Relaxed structures: Pmc21 InGaN2(100) [wurtzite (11-20)] on I-42d CuAlS2(101)

2 cells of InGaN2(100) on 2 of CuAlS2(101), with [001] along [010]; the film is strained by +0.1% and −3.2% in the plane and +1.2% along its normal. The learned potential PET-MAD placed the film on the substrate, for up to three pairs of terminations. DFT then relaxed up to 6 Å on each side of the interface, with the rest of the substrate held and the rest of the film rigid, and the same atoms of each slab alone.

The strained slab of Pmc21 InGaN2(100) [wurtzite (11-20)] alone (28 Ga, 28 In and 56 N atoms), relaxed in r2SCAN+rVV10:
112
Lattice="5.2772 0 0 0 11.7037 0 0 0 35.84" pbc="T T F"
N 0.433 2.009 6.923
N 3.072 5.697 6.921
N 0.434 7.861 6.923
N 3.072 11.549 6.921
In 2.507 1.864 6.981
In 5.145 5.843 6.98
In 2.507 7.716 6.981
In 5.145 11.694 6.98
Ga 5.218 2.893 8.57
N 3.298 3.029 8.555
N 0.659 4.679 8.556
Ga 2.579 4.816 8.569
Ga 5.218 8.744 8.57
N 3.298 8.881 8.556
N 0.659 10.531 8.556
Ga 2.579 10.667 8.569
In 2.59 1.949 10.267
N 0.436 2.01 10.288
N 3.074 5.699 10.287
In 5.229 5.76 10.267
In 2.59 7.801 10.267
N 0.436 7.862 10.288
N 3.074 11.551 10.287
In 5.229 11.612 10.267
Ga 5.207 2.91 11.959
N 3.287 3.013 11.958
N 0.648 4.699 11.96
Ga 2.567 4.802 11.959
Ga 5.207 8.762 11.959
N 3.287 8.865 11.958
N 0.648 10.55 11.96
Ga 2.567 10.654 11.959
In 2.588 1.941 13.649
N 3.076 5.699 13.649
In 2.588 7.793 13.649
N 3.076 11.551 13.649
N 0.438 2.013 13.651
In 5.227 5.77 13.651
N 0.438 7.865 13.651
In 5.227 11.622 13.651
Ga 5.207 2.91 15.341
N 3.287 3.013 15.341
N 0.648 4.699 15.342
Ga 2.567 4.802 15.341
Ga 5.207 8.762 15.341
N 3.287 8.865 15.341
N 0.648 10.55 15.342
Ga 2.567 10.654 15.341
In 2.588 1.941 17.032
N 0.438 2.013 17.033
N 3.076 5.699 17.032
In 5.227 5.77 17.033
In 2.588 7.793 17.032
N 0.438 7.865 17.033
N 3.076 11.551 17.032
In 5.227 11.622 17.033
Ga 5.207 2.91 18.724
N 3.287 3.013 18.723
N 0.648 4.699 18.725
Ga 2.567 4.802 18.723
Ga 5.207 8.762 18.724
N 3.287 8.865 18.723
N 0.648 10.55 18.725
Ga 2.567 10.654 18.723
In 2.588 1.941 20.414
N 0.438 2.013 20.416
N 3.076 5.699 20.414
In 5.227 5.77 20.416
In 2.588 7.793 20.414
N 0.438 7.865 20.416
N 3.076 11.551 20.414
In 5.227 11.622 20.416
Ga 5.207 2.91 22.106
N 3.287 3.013 22.105
N 0.648 4.699 22.107
Ga 2.567 4.802 22.106
Ga 5.207 8.762 22.106
N 3.287 8.865 22.105
N 0.648 10.55 22.107
Ga 2.567 10.654 22.106
In 2.588 1.941 23.797
N 0.438 2.013 23.798
N 3.076 5.699 23.796
In 5.227 5.77 23.798
In 2.588 7.793 23.797
N 0.438 7.865 23.798
N 3.076 11.551 23.796
In 5.227 11.622 23.798
Ga 5.205 2.932 25.451
N 3.283 2.992 25.504
N 0.644 4.721 25.506
Ga 2.566 4.781 25.451
N 3.283 8.843 25.504
Ga 5.205 8.784 25.451
N 0.644 10.573 25.506
Ga 2.566 10.633 25.451
N 0.463 2.029 27.137
N 3.101 5.685 27.138
N 0.463 7.881 27.137
N 3.101 11.537 27.138
In 2.608 1.907 27.245
In 5.248 5.806 27.247
In 2.608 7.759 27.245
In 5.248 11.658 27.247
Ga 5.129 3.138 28.589
Ga 2.491 4.572 28.59
Ga 5.129 8.99 28.589
Ga 2.491 10.424 28.59
N 3.337 2.966 28.93
N 0.7 4.743 28.931
N 3.337 8.818 28.93
N 0.7 10.595 28.931

The interface (16 Al, 16 Cu, 28 Ga, 28 In, 56 N and 32 S atoms), relaxed in r2SCAN+rVV10:
176
Lattice="5.2772 0 0 0 11.7037 0 0 0 56" pbc="T T F"
S 3.625 3.98 7.39
S 0.986 9.832 7.39
Cu 5.18 2.683 7.999
Cu 2.542 8.535 7.999
Cu 4.951 5.254 8.628
Cu 2.312 11.106 8.628
S 1.429 1.525 8.929
S 4.068 7.377 8.929
Al 2.724 3.387 9.332
Al 0.085 9.239 9.332
S 1.389 5.112 10.046
S 4.028 10.964 10.046
Al 5.268 1.062 10.628
Al 2.629 6.914 10.628
S 3.947 2.801 11.185
S 1.308 8.653 11.185
Cu 5.276 4.571 11.789
Cu 2.637 10.423 11.789
S 1.284 0.474 12.384
S 3.923 6.326 12.384
Cu 2.639 2.234 12.973
Cu 0 8.086 12.973
S 1.319 4.01 13.593
S 3.958 9.862 13.593
Al 2.639 5.755 14.15
Al 0 11.607 14.15
S 3.993 1.663 14.739
S 1.354 7.515 14.739
Al 0 3.424 15.328
Al 2.639 9.276 15.328
S 3.958 5.169 15.886
S 1.319 11.02 15.886
Cu 2.639 1.093 16.505
Cu 0 6.945 16.505
S 1.284 2.853 17.094
S 3.923 8.705 17.094
Cu 2.639 4.614 17.683
Cu 0 10.466 17.683
S 3.958 0.538 18.303
S 1.319 6.39 18.303
Al 0 2.283 18.861
Al 2.639 8.134 18.861
S 3.993 4.043 19.449
S 1.354 9.895 19.449
Al 0.006 5.803 20.013
Al 2.627 11.664 20.058
S 4.002 7.583 20.532
S 1.294 1.69 20.668
Cu 5.265 9.368 21.204
Cu 2.75 3.398 21.314
S 1.288 5.148 21.716
S 3.975 11.148 21.812
Cu 2.568 6.97 22.197
Cu 5.244 1.229 22.563
S 1.428 8.819 22.891
S 3.836 2.881 23.335
Al 5.118 4.794 23.45
Al 2.793 10.441 23.579
S 4.114 6.668 23.842
S 1.349 0.389 24.274
Al 0.37 8.105 24.721
Al 2.014 2.525 24.871
S 1.437 4.7 25.014
S 4.087 9.667 25.283
N 1.312 7.833 26.35
Ga 0.765 0.414 26.729
N 4.202 0.532 26.672
N 1.658 2.148 26.683
Ga 3.221 7.91 26.672
Ga 0.606 6.066 26.825
N 4.049 6.251 26.762
Ga 3.455 2.062 27.222
In 0.679 8.941 28.171
In 3.425 10.972 28.222
N 3.797 8.886 28.345
N 1.261 11.045 28.279
In 0.804 3.204 28.36
In 3.359 5.244 28.399
N 1.228 5.269 28.467
N 3.953 3.19 28.598
Ga 0.721 0.25 30.018
N 4.073 0.335 30.005
N 1.447 2.043 30.029
N 1.391 7.982 29.97
Ga 3.322 8.053 30.05
Ga 3.367 2.119 30.147
Ga 0.684 6.192 30.101
N 4.054 6.285 30.113
In 0.729 3.142 31.739
N 3.856 3.07 31.737
N 1.218 5.236 31.739
In 3.368 5.164 31.737
N 3.856 8.922 31.737
In 0.729 8.993 31.739
In 3.368 11.016 31.737
N 1.218 11.088 31.739
Ga 0.709 0.281 33.429
N 4.067 0.384 33.428
N 1.428 2.07 33.43
Ga 3.347 2.173 33.429
Ga 0.709 6.133 33.429
N 4.067 6.236 33.428
N 1.428 7.921 33.43
Ga 3.347 8.025 33.429
In 0.729 3.142 35.121
N 3.856 3.07 35.119
N 1.218 5.236 35.121
In 3.368 5.164 35.12
N 3.856 8.922 35.119
In 0.729 8.993 35.121
In 3.368 11.016 35.12
N 1.218 11.088 35.121
Ga 0.709 0.281 36.811
N 4.067 0.384 36.811
N 1.428 2.07 36.812
Ga 3.347 2.173 36.811
Ga 0.709 6.133 36.811
N 4.067 6.236 36.811
N 1.428 7.921 36.812
Ga 3.347 8.025 36.811
In 0.729 3.142 38.504
N 3.856 3.07 38.502
N 1.218 5.236 38.503
In 3.368 5.164 38.502
N 3.856 8.922 38.502
In 0.729 8.993 38.504
In 3.368 11.016 38.502
N 1.218 11.088 38.503
Ga 0.709 0.281 40.194
N 4.067 0.384 40.193
N 1.428 2.07 40.195
Ga 3.347 2.173 40.194
Ga 0.709 6.133 40.194
N 4.067 6.236 40.193
N 1.428 7.921 40.195
Ga 3.347 8.025 40.194
In 0.729 3.142 41.886
N 3.856 3.07 41.884
N 1.218 5.236 41.886
In 3.368 5.164 41.885
N 3.856 8.922 41.884
In 0.729 8.993 41.886
In 3.368 11.016 41.885
N 1.218 11.088 41.886
Ga 0.709 0.281 43.576
N 4.067 0.384 43.576
N 1.428 2.07 43.577
Ga 3.347 2.173 43.576
Ga 0.709 6.133 43.576
N 4.067 6.236 43.576
N 1.428 7.921 43.577
Ga 3.347 8.025 43.576
In 0.725 3.135 45.26
N 3.848 3.071 45.254
N 1.21 5.235 45.255
In 3.364 5.171 45.26
N 3.848 8.923 45.254
In 0.725 8.987 45.26
In 3.364 11.023 45.26
N 1.21 11.087 45.255
Ga 0.715 0.269 46.967
N 4.073 0.4 46.975
N 1.436 2.056 46.977
Ga 3.355 2.188 46.969
Ga 0.715 6.121 46.967
N 4.073 6.252 46.975
N 1.436 7.907 46.977
Ga 3.355 8.04 46.969
In 0.634 3.237 48.532
In 3.271 5.07 48.529
In 0.634 9.089 48.532
In 3.271 10.922 48.529
N 3.85 3.058 48.624
N 1.21 5.25 48.623
N 3.85 8.91 48.624
N 1.21 11.102 48.623

The strained slab of Pmc21 InGaN2(100) [wurtzite (11-20)] alone (28 Ga, 28 In and 56 N atoms), relaxed in r2SCAN+rVV10:
112
Lattice="5.2772 0 0 0 11.7037 0 0 0 35.84" pbc="T T F"
N 4.11 0.348 6.911
N 1.471 2.124 6.912
N 4.11 6.2 6.911
N 1.471 7.976 6.912
Ga 0.623 0.52 7.252
Ga 3.261 1.952 7.252
Ga 0.623 6.372 7.252
Ga 3.261 7.804 7.252
In 0.749 3.186 8.595
In 3.388 5.138 8.595
In 0.749 9.038 8.595
In 3.388 10.989 8.595
N 3.883 3.065 8.708
N 1.244 5.259 8.709
N 3.883 8.917 8.708
N 1.244 11.111 8.709
N 4.062 0.371 10.338
N 1.423 2.102 10.339
N 4.062 6.223 10.338
N 1.423 7.954 10.339
Ga 0.707 0.314 10.388
Ga 3.346 2.159 10.387
Ga 0.707 6.166 10.388
Ga 3.346 8.011 10.387
N 3.858 3.08 12.043
In 0.732 3.151 12.044
N 1.22 5.245 12.044
In 3.37 5.174 12.043
N 3.858 8.931 12.043
In 0.732 9.003 12.044
In 3.37 11.026 12.043
N 1.22 11.097 12.044
Ga 0.712 0.29 13.735
N 4.069 0.394 13.734
N 1.431 2.079 13.736
Ga 3.349 2.183 13.735
Ga 0.712 6.142 13.735
N 4.069 6.246 13.734
N 1.431 7.931 13.736
Ga 3.349 8.034 13.735
N 3.858 3.08 15.425
In 0.732 3.151 15.427
N 1.22 5.245 15.427
In 3.37 5.174 15.425
N 3.858 8.931 15.425
In 0.732 9.003 15.427
In 3.37 11.026 15.425
N 1.22 11.097 15.427
Ga 0.712 0.29 17.117
N 4.069 0.394 17.117
N 1.431 2.079 17.118
Ga 3.349 2.183 17.117
Ga 0.712 6.142 17.117
N 4.069 6.246 17.117
N 1.431 7.931 17.118
Ga 3.349 8.034 17.117
N 3.858 3.08 18.808
In 0.732 3.151 18.809
N 1.22 5.245 18.809
In 3.37 5.174 18.808
N 3.858 8.931 18.808
In 0.732 9.003 18.809
In 3.37 11.026 18.808
N 1.22 11.097 18.809
Ga 0.712 0.29 20.5
N 4.069 0.394 20.499
N 1.431 2.079 20.501
Ga 3.349 2.183 20.499
Ga 0.712 6.142 20.5
N 4.069 6.246 20.499
N 1.431 7.931 20.501
Ga 3.349 8.034 20.499
N 3.858 3.08 22.19
In 0.732 3.151 22.192
N 1.22 5.245 22.192
In 3.37 5.174 22.19
N 3.858 8.931 22.19
In 0.732 9.003 22.192
In 3.37 11.026 22.19
N 1.22 11.097 22.192
Ga 0.712 0.29 23.882
N 4.069 0.394 23.881
N 1.431 2.079 23.883
Ga 3.349 2.183 23.882
Ga 0.712 6.142 23.882
N 4.069 6.246 23.881
N 1.431 7.931 23.883
Ga 3.349 8.034 23.882
In 0.728 3.144 25.566
N 3.85 3.081 25.56
N 1.212 5.245 25.561
In 3.367 5.18 25.565
N 3.85 8.932 25.56
In 0.728 8.996 25.566
In 3.367 11.032 25.565
N 1.212 11.096 25.561
Ga 0.717 0.278 27.273
N 4.075 0.41 27.281
N 1.438 2.065 27.282
Ga 3.358 2.198 27.274
Ga 0.717 6.13 27.273
N 4.075 6.262 27.281
N 1.438 7.917 27.282
Ga 3.358 8.049 27.274
In 0.636 3.247 28.837
In 3.273 5.08 28.835
In 0.636 9.098 28.837
In 3.273 10.932 28.835
N 3.853 3.068 28.93
N 1.212 5.26 28.928
N 3.853 8.92 28.93
N 1.212 11.112 28.928

The interface (16 Al, 16 Cu, 28 Ga, 28 In, 56 N and 32 S atoms), relaxed in r2SCAN+rVV10:
176
Lattice="5.2772 0 0 0 11.7037 0 0 0 56" pbc="T T F"
S 1.328 1.626 7.382
S 3.966 7.478 7.382
S 1.307 5.178 8.314
S 3.946 11.03 8.314
Al 2.225 3.203 8.54
Al 4.864 9.055 8.54
Al 0.011 0.973 9.02
Al 2.65 6.825 9.02
S 4.05 2.791 9.724
S 1.412 8.643 9.724
Cu 0.157 4.574 10.183
Cu 2.795 10.426 10.183
S 1.29 0.417 10.837
S 3.929 6.269 10.837
Cu 2.597 2.208 11.386
Cu 5.235 8.059 11.386
S 1.332 4.004 12.063
S 3.97 9.855 12.063
Al 2.639 5.755 12.611
Al 0 11.607 12.611
S 3.993 1.663 13.2
S 1.354 7.515 13.2
Al 0 3.424 13.788
Al 2.639 9.276 13.788
S 3.958 5.169 14.346
S 1.319 11.02 14.346
Cu 2.639 1.093 14.966
Cu 0 6.945 14.966
S 1.284 2.853 15.555
S 3.923 8.705 15.555
Cu 2.639 4.614 16.144
Cu 0 10.466 16.144
S 3.958 0.538 16.763
S 1.319 6.39 16.763
Al 0 2.283 17.321
Al 2.639 8.134 17.321
S 3.993 4.043 17.91
S 1.354 9.895 17.91
Al 0 5.803 18.499
Al 2.639 11.655 18.499
S 1.319 1.696 19.056
S 3.958 7.548 19.056
Cu 2.639 3.472 19.676
Cu 0 9.324 19.676
S 1.307 5.248 20.209
S 3.916 11.096 20.301
Cu 2.631 7.007 20.853
Cu 0.141 1.05 20.964
S 4.012 2.833 21.37
S 1.335 8.781 21.475
Al 5.257 4.632 21.923
Al 2.646 10.515 22.085
S 3.981 6.385 22.59
S 1.361 0.54 22.879
Al 2.664 2.433 23.124
Al 0.078 8.044 23.208
S 1.443 4.217 23.501
S 4.097 9.918 23.749
Cu 5.145 0.26 24.737
Cu 3.469 6.287 24.804
S 1.356 7.281 24.896
S 3.817 2.186 25.028
Cu 2.506 9.164 25.068
Cu 0.452 3.22 25.295
N 4.229 5.699 26.501
N 1.611 4.064 26.634
Ga 3.502 3.941 26.705
Ga 0.844 5.797 26.701
N 4.583 11.526 26.682
N 1.918 9.924 26.772
Ga 3.756 9.924 27.05
Ga 1.119 11.577 26.986
In 3.741 1.01 28.278
In 0.993 3.021 28.34
In 3.618 6.721 28.261
In 1.076 8.752 28.34
N 4.117 3.09 28.39
N 1.468 6.675 28.361
N 1.598 0.948 28.465
N 4.216 8.797 28.486
N 4.326 5.74 30.028
N 1.732 9.88 30.041
N 4.369 11.595 30.016
N 1.697 4.045 30.067
Ga 3.613 3.954 30.076
Ga 0.97 5.819 30.066
Ga 3.651 9.803 30.101
Ga 1.016 11.667 30.088
N 1.506 0.872 31.742
In 3.657 0.944 31.744
In 1.018 2.966 31.742
N 4.145 3.038 31.743
N 1.506 6.724 31.742
In 3.657 6.795 31.744
In 1.018 8.818 31.742
N 4.145 8.89 31.743
Ga 3.636 3.935 33.434
N 1.717 4.038 33.433
N 4.356 5.724 33.435
Ga 0.997 5.827 33.434
Ga 3.636 9.787 33.434
N 1.717 9.89 33.433
N 4.356 11.575 33.435
Ga 0.997 11.679 33.434
N 1.506 0.872 35.124
In 3.657 0.944 35.126
In 1.018 2.966 35.124
N 4.145 3.038 35.126
N 1.506 6.724 35.124
In 3.657 6.795 35.126
In 1.018 8.818 35.124
N 4.145 8.89 35.126
Ga 3.636 3.935 36.816
N 1.717 4.038 36.816
N 4.356 5.724 36.817
Ga 0.997 5.827 36.816
Ga 3.636 9.787 36.816
N 1.717 9.89 36.816
N 4.356 11.575 36.817
Ga 0.997 11.679 36.816
N 1.506 0.872 38.507
In 3.657 0.944 38.508
In 1.018 2.966 38.507
N 4.145 3.038 38.508
N 1.506 6.724 38.507
In 3.657 6.795 38.508
In 1.018 8.818 38.507
N 4.145 8.89 38.508
Ga 3.636 3.935 40.199
N 1.717 4.038 40.198
N 4.356 5.724 40.2
Ga 0.997 5.827 40.199
Ga 3.636 9.787 40.199
N 1.717 9.89 40.198
N 4.356 11.575 40.2
Ga 0.997 11.679 40.199
N 1.506 0.872 41.889
In 3.657 0.944 41.891
In 1.018 2.966 41.889
N 4.145 3.038 41.891
N 1.506 6.724 41.889
In 3.657 6.795 41.891
In 1.018 8.818 41.889
N 4.145 8.89 41.891
Ga 3.636 3.935 43.581
N 1.717 4.038 43.581
N 4.356 5.724 43.582
Ga 0.997 5.827 43.581
Ga 3.636 9.787 43.581
N 1.717 9.89 43.581
N 4.356 11.575 43.582
Ga 0.997 11.679 43.581
N 1.498 0.873 45.259
In 3.653 0.937 45.265
In 1.014 2.973 45.264
N 4.137 3.037 45.26
N 1.498 6.725 45.259
In 3.653 6.789 45.265
In 1.014 8.825 45.264
N 4.137 8.889 45.26
Ga 3.642 3.923 46.972
N 1.723 4.054 46.98
N 4.363 5.71 46.981
Ga 1.005 5.842 46.973
Ga 3.642 9.774 46.972
N 1.723 9.906 46.98
N 4.363 11.561 46.981
Ga 1.005 11.694 46.973
In 3.561 1.039 48.536
In 0.921 2.872 48.534
In 3.561 6.891 48.536
In 0.921 8.724 48.534
N 1.5 0.861 48.629
N 4.137 3.053 48.627
N 1.5 6.712 48.629
N 4.137 8.904 48.627
